Relaxed structures from a DFT study of a Si dangling bond (backed by three O) near the interface of SiO2 on Si0.75Ge0.25(001) strained to Si

They can include metastable forms and reference structures, such as a clean host or a free molecule. Learned potentials proposed many of the starting structures, and made any amorphous part.

A reaction's end (FGe20H7O70Si113), relaxed in r2SCAN:
211
Lattice="10.8886 0 0 0 10.8886 0 0.5327 0.1803 30.2467" pbc="T T T"
O 2.818 8.202 0.142
O 8.339 2.71 0.254
Si 4.409 4.118 0.646
Si 1.661 7.106 0.59
Si 3.94 9.324 0.621
Si 1.279 1.288 0.721
Si 7.258 1.569 0.768
Si 9.453 3.783 0.838
Si 7.454 7.377 0.768
Si 9.137 9.104 0.761
Si 2.818 5.423 1.847
Si 5.582 8.21 1.942
Si 2.831 0.042 1.967
Si 8.329 5.525 1.97
Si 0.101 8.205 1.966
Si 5.689 2.771 2.058
Si 8.296 10.855 2.105
Si 0.059 2.624 2.188
Si 4.22 1.405 3.325
Si 1.511 4.084 3.326
Si 4.21 6.782 3.26
Si 1.477 9.555 3.342
Si 7.008 4.152 3.4
Si 9.708 6.808 3.377
Si 6.854 9.556 3.411
Si 9.624 1.284 3.521
Si 2.885 2.765 4.711
Ge 5.542 5.452 4.743
Si 2.877 8.176 4.655
Si 8.304 8.191 4.71
Si 8.32 2.76 4.783
Ge 0.147 5.419 4.766
Ge 0.134 10.824 4.841
Ge 5.512 10.915 4.792
Ge 1.545 6.84 6.134
Ge 6.953 6.843 6.145
Si 4.161 9.504 6.142
Ge 1.529 1.399 6.151
Ge 6.938 1.413 6.177
Si 4.201 4.082 6.157
Si 9.671 4.063 6.182
Si 9.618 9.481 6.19
Si 8.312 5.434 7.523
Si 2.878 5.45 7.541
Si 5.552 8.197 7.528
Si 11.012 8.159 7.534
Si 2.853 10.877 7.534
Si 8.301 10.889 7.546
Si 0.136 2.728 7.559
Si 5.558 2.761 7.551
Si 4.195 1.384 8.873
Si 9.648 1.372 8.918
Si 1.523 4.072 8.895
Si 6.959 4.087 8.902
Si 4.215 6.834 8.91
Si 9.661 6.794 8.883
Si 1.486 9.519 8.89
Si 6.925 9.537 8.895
Si 8.304 8.165 10.221
Si 2.892 2.742 10.272
Si 8.31 2.749 10.294
Ge 5.582 5.443 10.293
Ge 11.013 5.405 10.273
Si 2.86 8.203 10.276
Ge 5.534 10.913 10.271
Ge 11.004 10.863 10.299
Si 9.605 9.475 11.647
Ge 1.543 1.374 11.682
Ge 6.902 1.417 11.705
Si 4.229 4.071 11.695
Si 9.667 4.065 11.708
Ge 1.524 6.794 11.675
Ge 6.987 6.834 11.7
Si 4.176 9.569 11.685
Si 10.946 8.105 13.008
Si 5.567 8.239 13.001
Si 8.236 10.826 12.989
Si 11.05 2.72 13.053
Si 2.921 5.434 13.071
Si 8.346 5.433 13.1
Si 2.868 10.907 13.137
Si 5.548 2.785 13.161
Si 9.619 1.288 14.256
Si 1.426 9.433 14.316
Si 1.565 4.059 14.414
Si 4.278 6.888 14.374
Si 6.893 9.529 14.432
Si 6.988 4.135 14.506
Si 9.66 6.8 14.502
Si 4.195 1.424 14.56
Si 10.908 10.752 15.594
Si 8.387 2.653 15.706
Si 2.81 8.159 15.698
Ge 11.101 5.412 15.826
Ge 5.782 5.74 15.843
Si 8.288 8.22 15.807
Si 3.037 2.976 15.949
Ge 5.593 10.924 15.901
O 1.084 0.889 16.308
Si 10.089 3.616 16.991
Si 4.218 4.607 17.085
Si 1.823 6.579 17.13
Si 3.966 9.618 17.078
Si 9.432 9.757 17.106
Si 7.311 1.164 17.155
Si 0.825 2.004 17.456
O 2.332 2.625 17.451
Ge 6.959 7.175 17.498
O 3.037 5.609 17.654
O 8.383 10.909 17.656
H 3.043 10.537 17.8
O 5.032 3.985 18.352
H 9.655 3.986 18.351
O 1.115 7.221 18.448
O 10.005 8.974 18.433
O 6.817 2.017 18.458
Si 5.355 8.567 18.579
O 0.342 1.205 18.78
Si 6.334 3.416 19.112
O 7.561 4.484 19.16
O 9.602 6.428 19.211
Si 10.646 7.681 19.186
Si 8.021 6.037 19.399
O 5.963 9.869 19.408
O 4.758 7.541 19.72
Si 10.935 1.243 20.365
O 5.857 3.124 20.612
O 9.342 1.181 20.714
O 11.06 8.147 20.68
O 0.676 2.614 20.908
Si 5.653 10.424 20.901
O 4.652 0.802 20.976
O 7.758 6.333 20.991
O 0.713 10.787 21.001
O 3.263 2.991 21.226
Si 4.542 7.672 21.327
Si 4.717 2.353 21.449
O 3.018 7.24 21.643
Si 10.936 9.446 21.635
O 7.041 10.905 21.551
O 1.575 4.966 21.691
O 4.935 9.209 21.707
Si 8.597 0.258 21.832
Si 1.791 3.349 21.81
O 9.352 9.715 21.863
O 5.5 6.677 22.152
Si 6.985 6.113 22.408
Si 2.344 6.094 22.566
O 6.961 4.552 22.862
O 5.207 2.507 22.988
O 0.785 9.185 23.046
O 8.741 0.964 23.271
O 1.567 2.772 23.299
O 3.502 5.278 23.352
H 3.078 9.621 23.469
O 7.61 6.967 23.637
O 1.382 6.722 23.696
Si 6.195 3.487 23.826
O 3.456 8.94 24.034
H 1.99 3.194 24.055
Si 0.635 8.057 24.202
H 4.342 9.254 24.241
O 9.976 7.682 24.353
Si 8.095 1.205 24.724
O 7.208 2.554 24.668
O 5.329 4.326 24.904
Si 3.922 5.108 24.893
Si 8.565 7.207 24.922
O 7.196 10.791 25.14
O 2.733 4.197 25.528
O 4.068 6.532 25.617
O 1.128 8.61 25.627
O 8.724 5.811 25.744
O 9.318 1.438 25.754
O 8.009 8.377 25.914
O 5.483 8.809 25.955
F 2.68 10.707 26.038
Si 6.922 9.556 26.166
O 0.741 2.707 26.398
Si 4.537 7.672 26.657
Si 2.045 9.409 26.676
Si 2.026 3.577 26.844
Si 10.144 2.242 26.88
O 9.332 3.611 27.228
Si 8.955 5.195 27.225
O 3.232 8.447 27.225
O 3.11 2.642 27.586
O 5.266 4.193 27.664
O 6.939 10.205 27.654
O 1.623 4.809 27.802
O 5.374 6.883 27.813
O 10.168 6.034 27.93
O 1.104 9.951 27.867
O 5.382 1.48 27.974
O 7.583 5.393 28.05
O 10.342 1.193 28.107
Si 4.563 2.846 28.256
Si 6.004 5.481 28.346
Si 6.157 0.258 28.719
Si 0.576 5.546 28.782
Si 11.002 10.782 28.834
O 9.884 9.762 29.427
O 1.377 6.753 29.502
O 5.104 10.214 29.527
H 7.713 7.329 29.577
O 7.225 0.951 29.707
O 4.417 3.133 29.847
O 10.926 4.468 29.85
H 2.337 2.391 29.959
O 5.771 5.379 29.954
O 0.905 0.368 30.156

A reaction's end (FGe20H7O70Si113), relaxed in r2SCAN:
211
Lattice="10.8886 0 0 0 10.8886 0 0.5327 0.1803 30.2467" pbc="T T T"
O 8.338 2.729 0.24
O 2.83 8.212 0.155
Si 4.413 4.129 0.628
Si 1.67 7.12 0.598
Si 3.951 9.334 0.631
Si 1.302 1.286 0.696
Si 9.163 9.121 0.736
Si 7.26 1.585 0.753
Si 9.454 3.796 0.831
Si 7.47 7.395 0.753
Si 2.821 5.425 1.84
Si 5.596 8.214 1.938
Si 2.841 0.054 1.971
Si 5.694 2.787 2.048
Si 8.333 5.539 1.965
Si 0.109 8.22 1.967
Si 8.3 10.864 2.083
Si 0.056 2.61 2.163
Si 4.229 1.418 3.322
Si 1.51 4.075 3.308
Si 4.215 6.786 3.253
Si 1.483 9.569 3.343
Si 7.011 4.166 3.394
Si 9.713 6.819 3.373
Si 6.865 9.563 3.402
Si 9.621 1.289 3.512
Si 2.881 8.182 4.649
Si 2.885 2.771 4.706
Ge 5.542 5.458 4.741
Si 8.308 8.199 4.707
Ge 5.521 0.033 4.784
Si 8.321 2.767 4.775
Ge 0.151 5.417 4.753
Ge 0.132 10.833 4.837
Ge 1.529 1.406 6.147
Ge 1.546 6.842 6.124
Ge 6.954 6.851 6.142
Si 4.165 9.51 6.136
Ge 6.941 1.42 6.173
Si 4.2 4.088 6.153
Si 9.672 4.069 6.176
Si 9.62 9.487 6.189
Si 5.556 2.765 7.547
Si 8.311 5.438 7.518
Si 2.877 5.455 7.539
Si 5.552 8.203 7.526
Si 11.013 8.16 7.527
Si 2.853 10.881 7.528
Si 8.301 10.895 7.544
Si 0.135 2.734 7.556
Si 4.193 1.387 8.869
Si 9.647 1.377 8.916
Si 1.522 4.077 8.893
Si 6.957 4.091 8.898
Si 4.213 6.838 8.909
Si 9.66 6.798 8.88
Si 1.486 9.52 8.885
Si 6.924 9.543 8.893
Si 8.302 8.168 10.219
Si 2.889 2.745 10.27
Si 8.306 2.752 10.292
Ge 5.579 5.444 10.291
Ge 11.009 5.409 10.271
Si 2.856 8.205 10.276
Ge 5.53 10.915 10.27
Ge 11.002 10.864 10.296
Si 9.602 9.476 11.647
Ge 1.54 1.376 11.68
Ge 6.896 1.42 11.704
Si 4.224 4.073 11.696
Si 9.662 4.068 11.706
Ge 1.518 6.796 11.676
Ge 6.983 6.836 11.697
Si 4.171 9.572 11.684
Si 10.94 8.105 13.012
Si 5.56 8.238 12.999
Si 8.229 10.827 12.988
Si 11.045 2.722 13.051
Si 2.914 5.434 13.073
Si 8.339 5.435 13.099
Si 2.863 10.908 13.137
Si 5.54 2.786 13.165
Si 9.613 1.291 14.252
Si 1.423 9.433 14.319
Si 1.559 4.059 14.416
Si 4.271 6.889 14.377
Si 6.883 9.53 14.43
Si 6.981 4.137 14.506
Si 9.65 6.8 14.507
Si 4.186 1.423 14.565
Si 10.899 10.751 15.59
Si 8.381 2.654 15.703
Si 2.808 8.162 15.707
Ge 11.093 5.409 15.828
Ge 5.768 5.737 15.847
Si 8.269 8.218 15.81
Ge 5.583 10.92 15.905
Si 3.024 2.971 15.958
O 1.072 0.886 16.308
Si 10.081 3.612 16.995
Si 7.303 1.165 17.149
Si 4.207 4.602 17.093
Si 1.815 6.579 17.131
Si 3.96 9.621 17.098
Si 9.418 9.756 17.098
Si 0.811 1.995 17.462
O 2.317 2.619 17.458
Ge 6.931 7.181 17.504
O 3.028 5.609 17.659
O 8.371 10.909 17.652
H 3.03 10.548 17.8
O 6.806 2.017 18.449
O 5.019 3.985 18.364
H 9.645 3.983 18.353
O 1.105 7.223 18.448
O 9.994 8.973 18.422
Si 5.334 8.567 18.617
O 11.209 1.188 18.779
Si 6.326 3.412 19.113
O 7.551 4.482 19.153
O 9.589 6.423 19.188
Si 10.63 7.68 19.176
Si 8.008 6.037 19.381
O 5.951 9.843 19.471
O 4.725 7.542 19.757
Si 10.931 1.213 20.369
O 5.865 3.111 20.616
O 9.343 1.146 20.738
O 11.024 8.139 20.673
O 0.671 2.589 20.903
O 4.68 0.787 21.029
O 7.742 6.346 20.969
Si 5.66 10.397 20.971
O 0.727 10.762 20.994
O 3.264 2.961 21.18
Si 4.539 7.672 21.367
Si 4.72 2.349 21.455
O 1.601 4.958 21.589
O 7.064 10.847 21.604
O 3.013 7.28 21.73
Si 10.964 9.428 21.652
Si 1.8 3.342 21.766
O 4.924 9.196 21.788
Si 8.614 0.248 21.888
O 9.397 9.722 21.962
O 5.499 6.665 22.177
Si 6.999 6.117 22.398
Si 2.307 6.065 22.533
O 6.979 4.557 22.851
O 5.17 2.558 22.999
O 0.863 9.095 23.013
O 8.718 1.015 23.297
O 1.591 2.831 23.281
O 3.464 5.258 23.33
O 1.283 6.621 23.646
O 7.665 6.97 23.605
Si 6.18 3.526 23.824
H 1.996 3.295 24.021
Si 0.649 8.008 24.185
O 9.982 7.768 24.45
Si 8.059 1.242 24.745
O 7.156 2.581 24.686
F 0.545 0.357 24.803
H 1.474 0.379 24.936
O 5.334 4.408 24.887
Si 3.91 5.154 24.868
Si 8.559 7.229 24.928
O 7.155 10.82 25.137
O 2.742 4.25 25.542
O 4.042 6.619 25.532
O 1.342 8.452 25.561
H 3.712 10.5 25.572
O 9.223 1.496 25.822
O 8.726 5.834 25.75
O 7.922 8.371 25.898
O 2.819 10.64 25.902
O 5.403 8.889 25.95
Si 6.877 9.581 26.149
O 0.745 2.749 26.383
Si 4.543 7.679 26.647
Si 2.105 9.362 26.648
Si 2.027 3.612 26.844
Si 10.153 2.268 26.878
Si 8.979 5.223 27.231
O 9.375 3.651 27.254
O 3.253 8.409 27.303
O 3.113 2.665 27.572
O 5.303 4.176 27.644
O 6.927 10.205 27.649
O 5.416 6.857 27.738
O 1.085 9.967 27.732
O 1.636 4.834 27.816
O 10.185 6.081 27.927
O 5.362 1.466 27.953
O 10.383 1.221 28.102
O 7.612 5.397 28.068
Si 4.569 2.847 28.239
Si 6.029 5.469 28.324
Si 6.155 0.264 28.714
Si 0.583 5.578 28.785
Si 11.046 10.788 28.776
O 9.94 9.774 29.405
O 1.383 6.784 29.507
O 5.112 10.224 29.537
H 7.716 7.343 29.566
O 7.224 0.976 29.686
O 4.437 3.136 29.83
O 10.924 4.501 29.851
O 5.757 5.398 29.928
H 2.36 2.435 29.978
O 1.022 0.341 30.066

A reaction's end (FGe20H7O70Si113), relaxed in r2SCAN:
211
Lattice="10.8886 0 0 0 10.8886 0 0.5327 0.1803 30.2467" pbc="T T T"
O 2.836 8.235 0.138
O 8.331 2.73 0.241
Si 1.29 1.234 0.645
Si 4.422 4.192 0.624
Si 1.673 7.138 0.587
Si 3.96 9.34 0.655
Si 7.271 1.582 0.778
Si 9.453 3.795 0.827
Si 7.478 7.396 0.771
Si 9.147 9.139 0.775
Si 2.824 5.454 1.846
Si 5.606 8.218 1.947
Si 2.828 0.05 1.976
Si 5.685 2.802 2.03
Si 8.338 5.535 1.972
Si 0.111 8.228 1.966
Si 0.061 2.584 2.128
Si 8.302 10.878 2.13
Si 4.223 1.43 3.312
Si 1.51 4.066 3.284
Si 4.215 6.8 3.265
Si 7.008 4.163 3.394
Si 9.717 6.821 3.373
Si 1.479 9.566 3.355
Si 6.86 9.568 3.422
Si 9.639 1.301 3.528
Si 2.883 2.777 4.701
Ge 0.153 5.409 4.743
Ge 5.544 5.461 4.742
Si 2.881 8.188 4.663
Si 8.31 8.198 4.713
Ge 5.508 0.042 4.787
Si 8.323 2.774 4.779
Ge 0.138 10.835 4.851
Ge 1.545 6.834 6.123
Ge 6.957 6.85 6.146
Si 4.163 9.517 6.146
Ge 1.535 1.41 6.153
Ge 6.942 1.421 6.172
Si 4.199 4.09 6.152
Si 9.673 4.073 6.179
Si 9.621 9.487 6.194
Si 5.557 2.766 7.547
Si 8.313 5.439 7.524
Si 2.878 5.453 7.541
Si 5.553 8.204 7.528
Si 11.014 8.155 7.529
Si 2.853 10.885 7.538
Si 8.3 10.894 7.547
Si 0.135 2.735 7.558
Si 4.196 1.389 8.875
Si 9.647 1.376 8.918
Si 1.522 4.076 8.897
Si 6.957 4.09 8.901
Si 4.213 6.838 8.91
Si 9.661 6.798 8.886
Si 1.485 9.518 8.888
Si 6.925 9.542 8.898
Si 8.302 8.167 10.224
Si 2.889 2.744 10.274
Si 8.306 2.75 10.295
Ge 5.579 5.444 10.293
Ge 11.01 5.406 10.276
Si 2.857 8.204 10.279
Ge 5.531 10.914 10.274
Ge 11 10.861 10.298
Ge 1.54 1.373 11.683
Ge 6.898 1.417 11.707
Si 4.225 4.072 11.699
Si 9.663 4.065 11.71
Ge 1.52 6.793 11.679
Ge 6.983 6.834 11.702
Si 9.602 9.474 11.652
Si 4.172 9.569 11.688
Si 10.94 8.101 13.015
Si 5.561 8.236 13.004
Si 8.228 10.822 12.992
Si 11.044 2.716 13.055
Si 2.915 5.431 13.077
Si 8.34 5.431 13.103
Si 2.863 10.904 13.14
Si 5.542 2.782 13.166
Si 9.611 1.284 14.257
Si 1.423 9.428 14.321
Si 1.558 4.053 14.419
Si 4.272 6.885 14.379
Si 6.887 9.524 14.437
Si 6.983 4.131 14.51
Si 9.651 6.796 14.511
Si 4.188 1.42 14.566
Si 10.899 10.745 15.594
Si 8.382 2.648 15.709
Si 2.807 8.157 15.708
Ge 11.092 5.402 15.832
Ge 5.772 5.733 15.847
Si 8.276 8.214 15.818
Ge 5.585 10.918 15.908
Si 3.025 2.966 15.958
O 1.076 0.892 16.29
Si 10.082 3.605 17.003
Si 4.208 4.599 17.09
Si 1.813 6.575 17.135
Si 3.963 9.615 17.094
Si 9.424 9.751 17.114
Si 7.304 1.159 17.158
Si 0.815 1.985 17.461
O 2.321 2.611 17.459
Ge 6.94 7.166 17.508
O 3.028 5.604 17.655
O 8.373 10.903 17.658
H 3.033 10.539 17.802
O 5.02 3.982 18.357
H 9.639 3.978 18.358
O 1.103 7.216 18.45
O 9.995 8.966 18.439
O 6.805 2.012 18.456
Si 5.335 8.552 18.607
O 0.33 1.154 18.763
Si 6.315 3.404 19.123
O 7.543 4.472 19.178
O 9.591 6.416 19.202
Si 10.634 7.672 19.193
Si 8.011 6.026 19.4
O 5.958 9.821 19.462
O 4.711 7.525 19.733
Si 10.928 1.19 20.354
O 5.826 3.097 20.614
O 9.335 1.125 20.704
O 11.044 8.124 20.688
O 0.661 2.575 20.872
O 4.668 0.754 21.009
O 7.748 6.342 20.986
Si 5.655 10.37 20.963
O 0.719 10.75 21
O 3.246 2.91 21.264
Si 4.527 7.643 21.345
Si 4.714 2.305 21.472
O 1.597 4.94 21.554
O 7.054 10.842 21.595
O 3.002 7.26 21.708
Si 10.961 9.415 21.667
Si 1.765 3.326 21.772
O 4.937 9.157 21.774
Si 8.608 0.228 21.856
O 9.381 9.699 21.926
O 5.471 6.605 22.136
Si 6.976 6.095 22.399
Si 2.293 6.045 22.51
O 6.982 4.532 22.847
O 5.23 2.48 22.999
O 0.823 9.121 23.056
O 8.744 0.996 23.264
O 1.455 2.855 23.284
O 3.44 5.217 23.307
O 1.269 6.614 23.608
O 7.576 6.963 23.628
Si 6.207 3.482 23.819
H 1.938 3.24 24.021
Si 0.623 7.981 24.195
O 9.935 7.718 24.343
Si 8.117 1.232 24.725
O 7.222 2.58 24.691
Si 3.918 5.129 24.835
O 5.317 4.336 24.867
Si 8.534 7.226 24.907
O 7.22 10.826 25.154
F 2.329 10.516 25.423
O 2.739 4.259 25.549
O 4.104 6.594 25.467
O 1.236 8.358 25.61
O 9.353 1.475 25.74
O 8.716 5.83 25.731
O 7.951 8.378 25.902
O 5.434 8.877 25.914
Si 6.884 9.578 26.138
O 0.777 2.719 26.445
Si 4.518 7.701 26.574
Si 2.034 9.447 26.578
Si 10.153 2.273 26.885
Si 2.056 3.611 26.851
O 3.185 8.395 27.148
O 9.344 3.646 27.218
Si 8.977 5.231 27.208
H 3.079 0.838 27.493
O 3.186 2.645 27.534
O 5.323 4.239 27.631
O 0.826 9.898 27.594
O 6.91 10.204 27.648
O 3.206 10.766 27.567
O 5.375 6.906 27.724
O 1.687 4.798 27.87
O 10.219 6.051 27.887
O 5.459 1.548 28.026
O 10.312 1.24 28.131
O 7.62 5.453 28.06
Si 4.628 2.915 28.246
Si 6.033 5.547 28.311
H 3.601 10.537 28.42
Si 6.196 0.275 28.73
Si 10.975 10.761 28.73
Si 0.599 5.574 28.78
O 1.386 6.787 29.505
O 9.87 9.811 29.451
O 5.079 10.278 29.542
H 7.736 7.369 29.577
O 7.275 0.902 29.738
O 4.403 3.226 29.817
O 10.913 4.512 29.848
O 5.769 5.454 29.919
O 1.077 0.289 29.951
H 2.387 2.392 29.956

A reaction's end (FGe20H7O70Si113), relaxed in r2SCAN:
211
Lattice="10.8886 0 0 0 10.8886 0 0.5327 0.1803 30.2467" pbc="T T T"
O 8.335 2.713 0.246
O 2.825 8.201 0.158
Si 4.398 4.114 0.622
Si 1.666 7.107 0.598
Si 3.948 9.319 0.636
Si 1.279 1.269 0.703
Si 9.139 9.102 0.744
Si 7.253 1.571 0.753
Si 9.446 3.784 0.84
Si 7.452 7.376 0.76
Si 2.817 5.416 1.843
Si 5.586 8.201 1.948
Si 2.831 0.042 1.968
Si 5.679 2.769 2.041
Si 8.321 5.525 1.969
Si 0.096 8.204 1.962
Si 8.288 10.851 2.088
Si 0.052 2.606 2.172
Si 4.217 1.405 3.322
Si 1.505 4.071 3.314
Si 4.206 6.774 3.26
Si 1.471 9.555 3.339
Si 6.995 4.15 3.391
Si 9.702 6.808 3.374
Si 6.855 9.553 3.408
Si 9.613 1.278 3.512
Si 2.879 2.762 4.708
Ge 5.534 5.446 4.743
Si 2.87 8.173 4.65
Si 8.3 8.189 4.709
Si 8.31 2.756 4.773
Ge 0.142 5.411 4.756
Ge 0.124 10.822 4.836
Ge 5.509 10.913 4.787
Ge 1.52 1.397 6.146
Ge 1.537 6.835 6.127
Ge 6.946 6.841 6.142
Si 4.154 9.501 6.137
Ge 6.932 1.412 6.173
Si 4.192 4.079 6.156
Si 9.662 4.06 6.174
Si 9.612 9.479 6.189
Si 5.55 2.758 7.548
Si 2.87 5.448 7.539
Si 8.305 5.431 7.518
Si 5.544 8.195 7.525
Si 11.005 8.154 7.53
Si 2.844 10.874 7.529
Si 8.294 10.888 7.544
Si 11.015 2.727 7.554
Si 4.185 1.381 8.87
Si 9.639 1.371 8.915
Si 1.513 4.071 8.892
Si 6.95 4.085 8.899
Si 4.205 6.832 8.909
Si 9.652 6.792 8.88
Si 1.478 9.515 8.886
Si 6.916 9.536 8.893
Si 8.295 8.164 10.218
Si 2.882 2.74 10.269
Si 8.3 2.747 10.292
Ge 5.573 5.44 10.291
Ge 11.003 5.404 10.271
Si 2.85 8.201 10.274
Ge 5.524 10.911 10.269
Ge 10.995 10.861 10.296
Si 9.595 9.473 11.646
Ge 1.533 1.373 11.68
Ge 6.89 1.417 11.703
Si 4.218 4.069 11.694
Si 9.656 4.065 11.705
Ge 1.513 6.793 11.674
Ge 6.977 6.833 11.697
Si 4.164 9.568 11.683
Si 11.04 2.721 13.049
Si 10.936 8.104 13.009
Si 5.555 8.237 12.998
Si 8.223 10.825 12.987
Si 2.911 5.433 13.07
Si 8.334 5.433 13.098
Si 2.858 10.906 13.135
Si 5.536 2.784 13.164
Si 9.606 1.291 14.25
Si 1.42 9.432 14.317
Si 1.554 4.059 14.413
Si 4.267 6.888 14.375
Si 6.877 9.53 14.429
Si 6.976 4.137 14.506
Si 9.646 6.8 14.502
Si 4.183 1.421 14.564
Si 10.896 10.754 15.585
Si 8.375 2.654 15.702
Si 2.806 8.162 15.705
Ge 11.09 5.411 15.823
Ge 5.767 5.742 15.847
Si 8.267 8.221 15.803
Ge 5.577 10.918 15.908
Si 3.024 2.974 15.951
O 1.072 0.888 16.302
Si 10.078 3.615 16.988
Si 4.207 4.603 17.09
Si 1.814 6.578 17.127
Si 3.955 9.615 17.103
Si 9.414 9.76 17.091
Si 7.297 1.166 17.151
Si 0.81 2.001 17.452
O 2.317 2.622 17.451
Ge 6.934 7.188 17.502
O 8.368 10.91 17.648
O 3.026 5.609 17.656
H 3.022 10.543 17.802
H 9.648 3.983 18.348
O 5.017 3.983 18.359
O 1.105 7.226 18.441
O 9.991 8.974 18.41
O 6.804 2.017 18.453
Si 5.342 8.575 18.622
O 11.206 1.202 18.771
Si 6.328 3.418 19.11
O 7.554 4.487 19.135
O 9.591 6.425 19.181
Si 10.628 7.684 19.167
Si 8.011 6.039 19.377
O 5.947 9.866 19.461
O 4.766 7.543 19.773
Si 10.94 1.233 20.364
O 5.875 3.135 20.619
O 9.354 1.173 20.74
O 11.02 8.152 20.661
O 0.687 2.609 20.89
O 4.686 0.815 21.023
O 7.748 6.337 20.967
Si 5.664 10.423 20.964
O 0.731 10.777 20.978
O 3.275 2.991 21.184
Si 4.57 7.691 21.381
Si 4.728 2.373 21.459
O 1.607 4.983 21.602
Si 10.967 9.444 21.635
O 7.073 10.872 21.585
O 3.045 7.287 21.731
Si 1.807 3.364 21.765
O 4.934 9.222 21.783
Si 8.62 0.27 21.882
O 9.403 9.743 21.956
O 5.535 6.707 22.215
Si 7.03 6.135 22.413
Si 2.336 6.08 22.542
O 6.991 4.578 22.881
O 5.181 2.58 23.002
O 0.876 9.102 22.983
O 8.714 1.034 23.293
O 1.589 2.85 23.276
O 3.488 5.257 23.33
O 7.743 6.986 23.595
O 1.344 6.653 23.675
Si 6.187 3.539 23.84
H 1.997 3.313 24.015
Si 0.702 8.048 24.185
O 10.052 7.771 24.502
F 0.526 0.389 24.685
Si 8.056 1.24 24.744
O 7.157 2.585 24.701
H 1.44 0.38 24.902
O 5.335 4.413 24.908
Si 3.91 5.157 24.876
Si 8.612 7.24 24.936
O 7.165 10.812 25.13
O 2.735 4.246 25.537
O 1.426 8.571 25.518
O 4.009 6.612 25.557
O 8.748 5.833 25.75
O 9.223 1.482 25.823
O 7.98 8.387 25.901
O 5.46 8.823 25.935
O 2.782 10.741 25.951
Si 6.894 9.567 26.137
O 0.747 2.724 26.381
H 3.121 0.566 26.504
Si 4.549 7.683 26.647
Si 2.132 9.422 26.68
Si 2.026 3.593 26.832
Si 10.15 2.25 26.879
Si 8.986 5.212 27.228
O 9.381 3.638 27.256
O 3.287 8.461 27.308
O 3.126 2.608 27.515
O 5.305 4.151 27.644
O 6.928 10.195 27.64
O 1.652 4.786 27.843
O 5.393 6.834 27.75
O 1.094 9.918 27.812
O 10.201 6.057 27.926
O 5.338 1.435 27.963
O 10.391 1.197 28.099
O 7.61 5.387 28.055
Si 4.565 2.83 28.236
Si 6.027 5.454 28.32
Si 6.159 0.24 28.713
Si 0.59 5.552 28.793
Si 11.02 10.762 28.804
O 9.893 9.759 29.41
O 1.395 6.759 29.503
O 5.12 10.201 29.543
H 7.697 7.328 29.572
O 7.222 0.972 29.677
O 4.388 3.136 29.818
H 2.322 2.385 29.943
O 10.921 4.487 29.863
O 5.763 5.367 29.925
O 0.957 0.322 30.117
